Relaxed structures: amorphous SiO2/HfO2 with an oxide layer of 75% Ga and 25% Po

Each slab has the added oxide between SiO2 below and HfO2 above. Learned potentials melted, quenched and relaxed it. DFT then relaxed only its middle, for up to 12 steps.

A slab (Ga6Hf24O109Po2Si24), relaxed in r2SCAN:
165
Lattice="10.5 0 0 0 10.5 0 0 0 29" pbc="T T F"
O 4.412 6.795 5.343
O 7.144 5.593 5.444
O 6.762 8.245 5.482
O 9.366 8.758 5.491
O 7.743 0.365 5.677
O 1.712 7.989 5.673
O 9.973 4.476 5.925
O 1.966 5.513 5.879
Si 6.051 6.814 5.858
Si 2.872 6.86 6.063
Si 7.913 9.271 6.071
O 7.751 3.126 6.222
Si 8.308 4.665 6.248
Si 0.274 8.526 6.311
O 5.55 1.588 6.352
Si 7.18 1.645 6.552
Si 0.908 4.649 6.785
O 0.64 10.018 6.802
O 3.124 0.401 6.903
O 1.903 3.441 7.308
Si 4.538 0.977 7.47
O 5.881 6.712 7.47
O 10.245 7.582 7.511
O 8.402 5.485 7.645
O 3.268 7.054 7.641
O 7.734 9.245 7.72
Si 1.796 0.036 7.773
O 4.245 4.676 7.845
O 7.498 1.3 8.13
O 0.429 5.288 8.217
Si 4.544 6.226 8.228
Si 3.195 3.532 8.32
Si 9.655 6.299 8.296
O 5.365 10.351 8.321
O 4.045 2.17 8.428
O 1.057 1.199 8.668
Si 6.973 10.341 8.679
O 2.264 9.379 8.819
O 4.526 6.454 9.8
O 9.175 6.547 9.789
O 3.205 3.691 9.972
Si 0.871 1.411 10.305
O 7.095 10.391 10.257
Si 1.794 9.258 10.366
O 0.229 8.821 10.533
O 9.786 1.157 10.588
O 5.665 2.309 10.655
O 6.752 6.119 10.932
O 1.838 0.27 10.981
Si 4.295 3.141 11.113
Si 8.258 6.559 11.114
O 1.177 2.712 11.223
Si 5.174 6.089 11.221
O 2.722 8.284 11.201
Si 6.373 0.964 11.294
O 8.339 8.119 11.599
O 4.778 4.601 11.75
Si 9.842 8.678 11.883
O 5.341 0.105 12.123
Si 9.234 1.135 12.12
O 7.653 1.389 12.223
O 8.916 5.583 12.218
O 3.638 2.27 12.286
O 4.702 7.162 12.331
Si 3.314 7.995 12.687
O 9.647 10.112 12.65
Si 0.858 3.064 12.809
O 0.802 4.722 12.773
O 0.007 7.514 12.802
O 9.932 2.276 13.027
Ga 3.946 0.644 13.128
Si 10.235 5.917 13.115
O 2.369 7 13.534
O 3.393 9.366 13.532
O 1.758 2.651 14.073
Po 3.241 5.266 14.281
O 5.803 9.359 14.497
O 9.948 5.779 14.676
Po 7.709 9.242 14.786
O 3.769 0.845 15.004
O 4.418 3.531 15.025
O 4.502 6.574 15.112
O 7.513 7.266 15.336
Ga 2.95 2.442 15.497
O 6.835 1.66 15.74
Ga 5.996 3.218 15.793
Hf 4.275 9.478 15.823
O 2.111 4.711 15.896
O 6.936 4.784 16.215
Hf 8.905 6.025 16.285
Ga 5.864 6.554 16.317
O 2.568 8.716 16.384
O 7.862 9.948 16.604
O 5.658 8.265 17.053
O 2.663 2.451 17.346
O 10.002 7.373 17.328
O 4.797 0.058 17.53
Hf 6.709 1.002 17.629
O 9.773 4.813 17.626
O 5.405 2.912 17.706
Hf 1.454 4.302 17.761
Hf 1.385 8.139 17.821
O 0.284 2.589 17.935
O 4.998 5.806 17.867
O 7.571 6.42 17.991
O 0.482 10.006 17.981
O 2.005 6.242 18.175
Ga 1.262 1.122 18.418
O 7.791 2.596 18.375
Hf 6.688 4.506 18.451
Ga 6.841 8.243 18.562
O 7.585 10.185 18.931
Hf 4.07 2.634 19.231
O 2.96 8.291 19.183
O 2.885 4.272 19.275
Hf 3.751 6.216 19.322
Hf 9.395 6.311 19.324
O 2.794 0.914 19.442
Hf 9.448 3.064 19.392
Hf 9.458 9.675 19.429
Hf 4.199 9.855 19.412
O 8.285 7.983 19.713
O 5.405 1.1 19.825
O 0.274 4.623 19.843
O 8.164 4.692 19.802
O 0.256 8.008 19.797
O 5.432 8.138 19.813
O 10.345 1.09 19.882
O 5.333 4.433 19.91
O 4.239 2.811 21.507
O 9.492 2.81 21.483
O 4.238 6.31 21.506
O 9.491 6.308 21.483
O 4.237 9.81 21.507
O 9.491 9.809 21.483
O 1.52 2.803 21.692
O 6.765 2.812 21.691
O 1.519 6.305 21.69
O 6.765 6.31 21.691
O 1.52 9.805 21.693
O 6.763 9.811 21.693
Hf 0.406 1.054 21.971
Hf 5.65 1.061 21.988
Hf 0.406 4.554 21.968
Hf 5.65 4.56 21.989
Hf 0.405 8.055 21.968
Hf 5.65 8.059 21.988
Hf 2.986 2.804 23.09
Hf 8.242 2.809 23.071
Hf 2.985 6.304 23.088
Hf 8.242 6.308 23.07
Hf 2.986 9.804 23.09
Hf 8.242 9.809 23.071
O 9.533 1.059 23.439
O 9.536 4.556 23.439
O 9.535 8.059 23.438
O 1.837 1.054 23.511
O 4.281 1.058 23.463
O 7.094 1.062 23.506
O 1.838 4.554 23.506
O 4.281 4.558 23.464
O 7.096 4.561 23.507
O 1.838 8.054 23.506
O 4.281 8.056 23.463
O 7.096 8.059 23.505

A slab (Ga6Hf24O109Po2Si24), relaxed in r2SCAN:
165
Lattice="10.5 0 0 0 10.5 0 0 0 29" pbc="T T F"
O 4.008 6.889 5.489
O 0.987 2.714 5.627
O 1.86 5.415 5.615
O 1.375 8.033 5.673
O 0.278 0.039 5.819
O 5.607 4.732 5.859
O 6.736 7.254 5.874
O 9.162 8.438 6.027
Si 2.464 6.873 6.085
O 5.872 1.86 6.21
Si 0.933 4.253 6.248
Si 5.41 6.345 6.183
Si 0.179 8.973 6.326
O 9.908 4.815 6.354
Si 1.073 1.298 6.478
O 6.916 9.828 6.472
O 2.594 0.757 6.7
Si 6.163 3.413 6.676
O 7.766 3.491 6.695
Si 7.649 8.38 6.664
Si 6.219 0.589 7.207
Si 8.824 4.387 7.494
O 2.664 7.051 7.705
O 1.383 4.031 7.778
O 5.21 6.527 7.781
O 4.829 0.07 7.903
O 0.377 8.959 7.924
O 0.527 1.597 8.008
Si 3.307 0.58 8.155
O 5.564 3.476 8.177
O 8.032 5.595 8.174
O 7.292 1.156 8.319
O 7.77 8.082 8.275
Si 3.836 6.4 8.632
O 9.531 3.603 8.735
O 3.392 2.081 8.777
Si 0.557 3.048 8.757
O 3.46 4.846 8.755
Si 4.21 3.451 9.041
O 2.446 10.055 9.117
Si 7.886 6.793 9.237
Si 1.136 9.133 9.332
Si 7.593 1.445 9.846
O 9.285 6.858 10.002
O 4.116 7.155 10.02
O 1.331 7.681 10.012
O 1.029 3.006 10.308
O 7.477 2.992 10.28
O 6.679 6.638 10.313
O 9.095 1.103 10.37
O 0.208 9.793 10.46
O 4.725 3.483 10.577
O 6.559 0.614 10.814
Si 0.155 6.929 10.847
O 0.782 5.467 11.027
Si 5.284 6.952 11.139
Si 9.77 0.083 11.449
Si 0.581 3.973 11.562
Si 7.994 3.299 11.794
O 9.506 3.76 11.897
Si 5.301 4.136 11.928
O 4.774 5.656 12.03
O 5.445 8.205 12.095
O 10.246 7.633 12.231
O 8.424 9.948 12.229
Si 7.137 0.504 12.327
O 6.886 4.367 12.258
O 0.136 0.585 12.738
O 7.799 1.957 12.737
O 1.455 3.763 12.886
O 4.903 2.916 12.964
O 6.136 0.103 13.494
Ga 9.026 7.346 13.496
Ga 5.809 8.775 13.762
O 9.066 5.633 14.108
O 7.308 7.779 14.338
Po 9.832 0.262 14.641
Ga 1.587 4.387 14.566
O 9.731 8.72 14.68
Po 4.536 2.215 14.759
O 3.361 3.883 14.878
O 4.417 9.171 14.896
O 1.122 5.97 15.497
O 1.034 0.077 15.593
O 4.29 6.697 15.639
O 0.477 3.417 15.715
O 5.686 3.514 15.794
Hf 9.598 5.015 15.842
Ga 8.278 8.243 15.935
Ga 4.362 4.98 16.124
Si 3.986 8.21 16.095
O 7.782 10.024 16.067
O 9.367 6.841 16.683
O 2.507 8.418 16.809
O 8.182 4.424 17.205
O 2.972 4.546 17.315
O 2.574 1.565 17.422
Hf 1.039 6.918 17.366
O 4.919 8.659 17.413
O 5.263 1.421 17.498
O 10.487 1.528 17.632
O 7.742 1.56 17.608
Hf 1.208 10.407 17.649
O 5.534 5.208 17.721
O 7.383 8.189 17.701
O 0.055 8.709 17.652
Hf 6.636 10.292 17.73
Hf 1.313 3.167 17.804
O 0.28 4.994 17.773
Hf 6.619 3.18 17.868
Ga 6.493 6.7 18.341
O 2.678 6.748 18.84
Hf 3.888 1.462 19.023
Hf 9.125 1.466 19.13
Hf 9.199 4.907 19.106
Hf 3.82 4.96 19.112
Hf 9.13 8.37 19.112
Hf 3.791 8.493 19.135
O 2.69 10.159 19.079
O 8.007 10.154 19.208
O 2.688 3.232 19.399
O 5.221 3.231 19.441
O 7.936 3.283 19.447
O 7.973 6.505 19.398
O 0.005 3.196 19.529
O 10.487 6.808 19.497
O 5.228 10.204 19.524
O 5.148 6.847 19.604
O 0.007 10.309 19.552
O 4.086 1.484 21.213
O 9.337 1.487 21.201
O 4.086 4.983 21.213
O 9.34 4.989 21.198
O 4.082 8.491 21.213
O 9.336 8.498 21.199
O 1.368 1.488 21.404
O 6.614 1.485 21.407
O 1.369 4.986 21.401
O 6.614 4.989 21.399
O 1.365 8.49 21.406
O 6.612 8.488 21.4
Hf 0.254 3.236 21.684
Hf 5.501 3.236 21.693
Hf 0.255 6.737 21.682
Hf 5.5 6.737 21.694
Hf 0.252 10.24 21.686
Hf 5.498 10.237 21.696
Hf 2.838 1.485 22.799
Hf 8.092 1.486 22.789
Hf 2.837 4.983 22.797
Hf 8.09 4.989 22.784
Hf 2.836 8.487 22.799
Hf 8.089 8.489 22.785
O 1.69 3.237 23.22
O 4.134 3.233 23.169
O 6.945 3.241 23.215
O 9.385 3.239 23.155
O 1.692 6.735 23.215
O 4.135 6.736 23.169
O 6.946 6.739 23.213
O 9.387 6.74 23.152
O 1.69 10.238 23.22
O 4.134 10.236 23.174
O 6.944 10.235 23.218
O 9.385 10.24 23.162

A slab (Ga6Hf24O109Po2Si24), relaxed in r2SCAN:
165
Lattice="10.5 0 0 0 10.5 0 0 0 29" pbc="T T F"
O 7.545 0.778 5.271
O 10.329 0.141 5.387
O 1.851 8.677 5.499
O 4.796 1.503 5.615
O 2.401 5.958 5.717
O 2.276 0.732 5.765
O 6.737 3.185 5.783
Si 8.825 0.057 5.999
Si 6.364 1.635 6.028
O 4.416 7.71 6
O 8.548 8.969 5.994
Si 1.202 10.078 6.092
O 6.147 5.694 6.194
Si 2.773 7.508 6.152
O 2.776 3.269 6.275
Si 3.366 1.736 6.382
O 0.393 4.509 6.731
Si 2.027 4.667 6.684
Si 6.69 4.343 6.895
O 9.346 6.672 6.935
Si 5.548 6.995 6.956
Si 8.456 7.984 7.26
O 8.212 4.478 7.438
O 8.913 0.657 7.531
Si 9.656 5.201 7.546
O 6.854 7.806 7.468
O 6.475 1.238 7.61
O 0.888 9.844 7.683
O 2.497 7.604 7.752
O 3.584 1.217 7.897
O 5.593 3.934 8.037
O 2.55 5.073 8.173
O 4.798 6.534 8.316
Si 7.773 1.135 8.593
O 9.142 8.653 8.565
Si 3.217 6.475 8.662
Si 0.05 9.358 8.985
O 10.115 5.268 9.094
Si 4.214 1.119 9.392
O 8.118 2.439 9.483
O 0.766 8.034 9.527
O 7.506 10.389 9.558
Si 5.495 3.935 9.664
O 4.954 10.233 9.807
O 5.186 2.322 9.885
O 6.721 4.99 9.957
O 2.849 6.838 10.246
O 2.87 1.111 10.348
O 6.328 8.07 10.338
O 0.004 10.342 10.258
Si 6.358 9.659 10.425
O 4.311 4.616 10.557
Si 0.147 4.769 10.555
O 1.484 3.886 10.672
Si 1.391 7.365 10.805
Ga 6.169 6.412 10.911
Si 8.317 2.827 11.081
O 9.432 3.972 11.244
O 0.495 6.158 11.371
Ga 2.942 4.176 11.7
O 8.812 1.454 11.793
Si 0.272 9.919 11.805
Si 2.722 1.019 11.927
O 6.995 3.244 11.867
O 1.287 8.583 11.938
O 6.786 10.105 11.941
O 1.238 0.566 12.463
O 3.708 10.308 12.534
Si 8.114 0.246 12.624
O 3.114 2.426 12.632
O 5.981 6.112 12.643
O 9.409 9.686 12.636
Ga 6.298 4.423 13.077
O 3.086 5.139 13.246
O 5.496 2.947 13.925
O 7.682 0.734 14.084
Po 2.927 9.436 14.148
Ga 3.884 2.364 14.44
O 0.816 4.611 14.514
O 7.387 4.437 14.612
Si 2.41 4.938 14.707
O 4.572 8.504 14.732
O 3.146 0.699 15.083
Hf 7.182 2.35 15.08
O 2.955 3.541 15.456
O 9.085 2.67 15.638
O 2.597 6.193 15.741
Ga 7.552 5.544 16.023
Hf 10.415 3.987 16.113
O 6.154 6.79 16.096
O 5.71 1.765 16.243
Si 5.291 8.196 16.177
O 9.313 5.637 16.53
O 6.047 9.463 16.721
O 4.27 7.75 17.429
Po 2.377 1.203 17.528
O 0.405 2.443 17.601
O 7.051 4.675 17.628
O 1.084 4.801 17.676
Hf 2.434 6.329 17.782
O 0.822 10.341 17.829
Hf 6.19 0.708 17.861
O 7.802 2.085 17.892
O 0.646 7.416 17.86
O 4.084 0.121 18.005
O 4.167 5.121 18.008
O 8.043 10.132 17.995
O 7.765 7.157 18.172
Hf 9.493 1.048 18.349
Hf 5.867 6.302 18.279
Ga 9.537 6.519 18.309
O 2.562 2.503 19.138
O 5.7 2.492 19.17
Hf 7.577 3.563 19.273
Hf 0.689 3.74 19.372
O 2.617 7.744 19.352
Hf 7.735 8.766 19.445
Hf 0.812 8.865 19.41
Hf 4.16 9.082 19.408
Hf 4.186 3.766 19.476
O 9.48 5.032 19.531
O 5.809 7.774 19.634
O 9.459 2.537 19.721
O 9.552 7.837 19.759
O 6.019 10.263 19.799
O 2.373 4.979 19.891
O 5.982 4.987 19.907
O 2.436 10.214 19.93
O 9.651 10.328 19.919
O 0.721 3.873 21.526
O 4.222 3.873 21.523
O 7.724 3.875 21.521
O 0.714 9.124 21.518
O 4.223 9.123 21.518
O 7.733 9.125 21.518
O 4.222 1.148 21.714
O 0.721 1.151 21.713
O 7.724 1.151 21.71
O 0.719 6.399 21.714
O 4.22 6.398 21.715
O 7.721 6.401 21.71
Hf 2.469 0.037 22.002
Hf 5.974 0.036 22
Hf 9.472 0.032 22.003
Hf 2.468 5.284 22.008
Hf 5.971 5.285 22.005
Hf 9.469 5.282 22.006
Hf 0.721 2.617 23.108
Hf 4.222 2.62 23.105
Hf 7.724 2.618 23.104
Hf 0.718 7.871 23.102
Hf 4.221 7.87 23.102
Hf 7.723 7.87 23.101
O 2.471 1.471 23.529
O 5.973 1.471 23.528
O 9.471 1.467 23.531
O 2.471 3.913 23.481
O 5.973 3.912 23.476
O 9.467 3.91 23.48
O 2.47 6.724 23.53
O 5.971 6.723 23.529
O 9.468 6.719 23.53
O 2.467 9.164 23.47
O 5.974 9.163 23.47
O 9.472 9.162 23.481

A slab (Ga6Hf24O109Po2Si24), relaxed in r2SCAN:
165
Lattice="10.5 0 0 0 10.5 0 0 0 29" pbc="T T F"
O 3.939 5.173 5.349
O 6.318 6.711 5.326
O 8.316 8.392 5.505
O 9.181 1.003 5.646
O 1.421 1.264 5.58
O 1.202 4.577 5.644
O 3.978 0.631 5.781
O 8.992 4.563 5.843
O 5.67 9.144 5.813
O 0.269 9.429 5.781
O 10.44 6.802 5.852
O 6.534 1.057 6.005
Si 5.37 5.598 6.018
Si 6.825 8.054 6.087
Si 0.126 0.5 6.164
O 6.305 4.277 6.174
Si 2.709 4.539 6.237
Si 9.786 8.22 6.211
Si 10.389 5.257 6.325
Si 2.78 1.459 6.449
Si 5.329 0.082 6.455
O 3.137 3.019 6.534
Si 7.97 1.132 6.728
Si 7.769 4.099 6.833
O 8.038 2.604 7.363
O 4.993 6.322 7.418
O 2.613 5.385 7.621
O 7.034 8.044 7.716
O 0.086 0.824 7.776
O 9.595 8.329 7.826
O 8.042 10.459 7.84
O 2.591 0.856 7.95
O 10.423 5.112 7.96
O 5.168 0.045 8.078
O 7.86 4.992 8.182
Si 8.206 8.943 8.405
Si 3.793 6.082 8.462
Si 1.27 0.757 8.877
Si 9.235 4.966 9.052
O 3.145 7.471 9.055
O 1.479 9.675 9.351
Si 4.919 0.329 9.617
O 4.361 5.188 9.676
O 9.173 3.582 9.93
Si 2.672 8.742 9.954
O 8.146 8.833 9.996
O 4.295 1.771 10.103
O 9.291 6.14 10.143
O 6.403 0.339 10.242
O 1.164 1.628 10.22
O 3.984 9.667 10.228
O 6.668 4.169 10.513
Si 5.294 4.9 10.967
Si 8.048 3.536 11.12
O 2.123 8.278 11.415
Si 8.484 8.782 11.572
Si 6.855 0.763 11.728
O 7.853 2.037 11.681
Si 4.309 2.211 11.675
O 10.055 9.03 11.739
Si 9.199 6.008 11.768
Si 1.343 1.584 11.865
O 4.561 3.781 11.903
O 5.41 6.203 11.899
O 8.508 4.616 12.245
O 8.292 7.289 12.198
O 2.852 2.032 12.319
O 0.251 5.955 12.278
O 7.59 9.939 12.323
O 5.437 1.26 12.428
Si 1.029 9.02 12.37
O 1.335 0.099 12.487
O 0.324 2.64 12.518
Po 1.257 4.533 13.26
Ga 4.672 6.272 13.544
O 2.865 5.998 13.812
O 1.117 8.28 13.814
O 4.452 7.966 14.484
O 0.147 5.03 14.798
Ga 2.611 7.636 14.758
O 5.649 5.693 15.014
O 8.148 7.657 14.999
O 9.881 9.96 14.971
O 6.111 2.316 15.133
Po 4.637 0.791 15.244
O 3.724 2.972 15.432
Hf 10.029 8.107 15.446
O 9.069 2.482 15.585
Hf 6.285 7.83 15.552
O 6.165 9.854 15.577
Ga 10.268 1.039 15.774
Ga 5.242 4.054 15.848
O 1.062 2.367 15.996
O 2.647 0.015 16.051
Ga 10.369 3.849 16.21
O 1.587 7.316 16.247
Ga 7.468 2.364 16.457
Hf 2.705 2.795 17.223
O 6.569 3.837 17.174
O 9.223 4.676 17.332
O 4.461 1.146 17.366
O 1.603 4.479 17.354
O 4.122 4.645 17.382
O 9.501 8.235 17.359
O 9.652 0.517 17.452
O 6.674 8.013 17.493
O 3.857 8.086 17.605
O 7.147 1.001 17.656
Hf 2.666 6.178 17.775
Hf 7.997 9.707 17.948
Hf 2.834 9.997 17.931
O 1.86 1.379 18.469
O 1.167 9.475 18.835
Hf 8.352 4.503 19.012
Hf 5.293 4.412 19.079
O 6.718 5.766 19.11
O 1.454 6.653 19.142
Hf 5.299 8.025 19.073
Hf 0.037 0.94 19.158
Hf 5.67 1.218 19.156
Hf 10.45 7.82 19.163
O 6.551 9.734 19.341
O 4.095 2.68 19.479
O 9.434 2.659 19.528
O 6.717 2.945 19.507
O 4.089 6.24 19.478
O 9.214 9.717 19.604
O 4.11 9.784 19.558
O 9.218 6.248 19.652
O 5.248 0.961 21.246
O 10.497 0.961 21.244
O 5.248 4.466 21.246
O 10.498 4.47 21.242
O -0.001 7.968 21.243
O 5.248 7.967 21.246
O 2.72 0.971 21.44
O 7.97 0.972 21.44
O 2.721 4.47 21.441
O 7.969 4.47 21.438
O 2.72 7.969 21.439
O 7.972 7.969 21.439
Hf 3.835 2.721 21.732
Hf 9.083 2.722 21.729
Hf 3.835 6.221 21.729
Hf 9.086 6.22 21.727
Hf 3.836 9.72 21.729
Hf 9.086 9.72 21.727
Hf 1.25 0.967 22.828
Hf 6.5 0.968 22.83
Hf 1.249 4.469 22.828
Hf 6.5 4.469 22.83
Hf 1.25 7.968 22.828
Hf 6.502 7.968 22.829
O 5.207 2.719 23.204
O 10.457 2.721 23.198
O 5.207 6.223 23.202
O 10.456 6.221 23.2
O 5.207 9.72 23.202
O 10.456 9.72 23.2
O 2.397 2.719 23.256
O 7.648 2.721 23.256
O 2.397 6.219 23.254
O 7.649 6.218 23.254
O 2.397 9.719 23.253
O 7.648 9.719 23.252

A slab (Ga6Hf24O109Po2Si24), relaxed in r2SCAN:
165
Lattice="10.5 0 0 0 10.5 0 0 0 29" pbc="T T F"
O 1.486 5.811 5.222
O 1.448 0.438 5.516
O 2.027 2.975 5.478
O 0.643 8.482 5.578
O 9.312 0.175 5.896
O 3.98 1.221 5.893
Si 1.259 4.335 5.935
O 10.128 4.132 5.975
O 6.756 0.891 6.059
Si 1.515 7.2 6.131
O 5.111 9.277 6.139
Si 0.287 9.986 6.138
Si 2.407 1.551 6.212
O 3.102 7.544 6.345
Si 5.26 0.381 6.464
Si 8.188 0.898 6.871
Si 4.492 8.036 7.023
O 8.543 2.497 7.197
Si 9.067 4.085 7.23
O 7.865 5.227 7.151
O 5.612 6.841 7.218
O 1.867 4.511 7.438
O 0.76 6.857 7.537
O 2.063 1.444 7.842
O 0.387 9.993 7.761
Si 6.961 6.324 8.017
O 5.217 0.581 8.064
O 8.077 10.421 8.216
Si 0.943 5.465 8.358
O 7.754 7.709 8.45
O 10.018 4.666 8.481
O 4.125 8.691 8.479
Si 0.948 0.635 8.762
Si 7.74 9.162 9.167
Si 4.861 9.972 9.173
O 6.588 5.402 9.31
O 10.296 1.64 9.363
O 1.724 5.795 9.705
O 6.258 9.375 9.779
O 1.543 10.365 10.031
O 8.306 3.381 10.061
O 4.121 0.175 10.393
O 8.814 9.09 10.366
Si 7.039 4.336 10.466
Si 9.584 2.462 10.614
O 5.703 3.509 10.922
Si 2.234 6.442 11.092
O 1.893 8.016 11.134
O 0.329 3.308 11.274
O 3.837 6.385 11.293
Si 1.561 9.553 11.409
O 8.851 1.487 11.667
O 3.059 3.494 11.679
O 7.53 5.278 11.674
Si 9.253 8.755 11.872
Si 4.184 0.174 12.017
Si 4.619 3.238 12.12
O 9.367 7.16 12.122
Si 1.536 3.903 12.207
O 1.483 5.539 12.203
O 0.136 9.55 12.159
O 2.618 10.304 12.418
O 4.657 1.634 12.533
O 5.183 9.498 12.493
Po 5.129 7.406 12.595
Si 8.359 6.046 12.81
O 8.236 9.433 12.982
Ga 8.541 0.786 13.275
O 5.143 4.151 13.364
O 7.234 7.001 13.52
O 1.363 3.419 13.718
O 9.008 5.026 13.849
O 4.015 7.574 14.19
O 10.103 1.148 14.272
Ga 7.879 8.377 14.65
O 7.358 1.103 14.757
Po 1.509 0.654 14.987
Si 4.992 4.287 15.032
O 3.554 4.974 15.234
O 1.077 9.011 15.232
O 4.183 10.395 15.175
Ga 1.969 4.193 15.272
O 9.383 7.244 15.329
O 5.084 2.809 15.641
Ga 4.595 8.661 15.617
O 8.969 9.608 15.578
Ga 5.494 1.082 15.746
O 6.081 5.292 15.725
O 6.413 8.251 15.682
Hf 9.351 5.066 15.825
Si 10.178 8.555 15.942
Hf 8.945 1.228 16.088
O 1.885 2.549 16.107
O 9.278 3.148 16.232
O 0.818 5.382 16.222
O 0.423 0.524 16.718
Hf 6.356 6.618 17.248
O 4.632 7.872 17.317
O 5.605 0.52 17.508
O 8.26 5.47 17.499
O 10.315 8.389 17.546
O 8.217 0.596 17.806
O 2.817 0.814 17.963
O 2.872 4.426 17.98
O 2.217 7.936 18.138
O 7.503 8.137 18.059
Hf 1.716 2.639 18.161
Hf 1.489 5.972 18.251
Hf 1.294 9.826 18.431
Ga 6.747 9.821 18.362
O 0.329 4.112 18.585
O 5.3 5.996 18.873
O 0.471 1.374 19.062
Hf 4.282 0.926 19.339
O 5.253 2.697 19.287
Hf 3.916 7.954 19.302
Hf 9.049 4.685 19.373
O 10.414 6.404 19.387
Hf 9.093 7.981 19.391
Hf 4.23 4.349 19.495
O 5.227 9.564 19.502
Hf 9.156 0.95 19.564
O 8.334 2.81 19.846
O 10.368 9.586 19.75
O 2.794 2.687 19.92
O 2.811 6.168 19.9
O 2.741 9.669 19.922
O 7.972 6.279 20.005
O 7.89 9.785 19.965
O 3.942 0.971 21.584
O 9.188 0.98 21.572
O 3.946 4.473 21.581
O 9.19 4.477 21.575
O 3.946 7.965 21.587
O 9.193 7.974 21.576
O 1.415 0.966 21.768
O 6.661 0.981 21.775
O 1.415 4.465 21.769
O 6.663 4.482 21.78
O 1.419 7.964 21.774
O 6.664 7.977 21.779
Hf 2.531 2.717 22.061
Hf 7.777 2.73 22.06
Hf 2.533 6.213 22.064
Hf 7.779 6.229 22.064
Hf 2.531 9.716 22.066
Hf 7.776 9.729 22.059
Hf 5.193 0.975 23.169
Hf 10.441 0.968 23.156
Hf 5.192 4.476 23.171
Hf 10.443 4.466 23.159
Hf 5.194 7.973 23.173
Hf 10.444 7.966 23.16
O 3.898 2.725 23.538
O 9.149 2.725 23.532
O 3.896 6.217 23.546
O 9.147 6.224 23.538
O 3.895 9.722 23.545
O 9.146 9.729 23.53
O 1.091 2.714 23.582
O 6.341 2.727 23.591
O 1.088 6.213 23.583
O 6.341 6.229 23.597
O 1.086 9.716 23.583
O 6.338 9.727 23.588
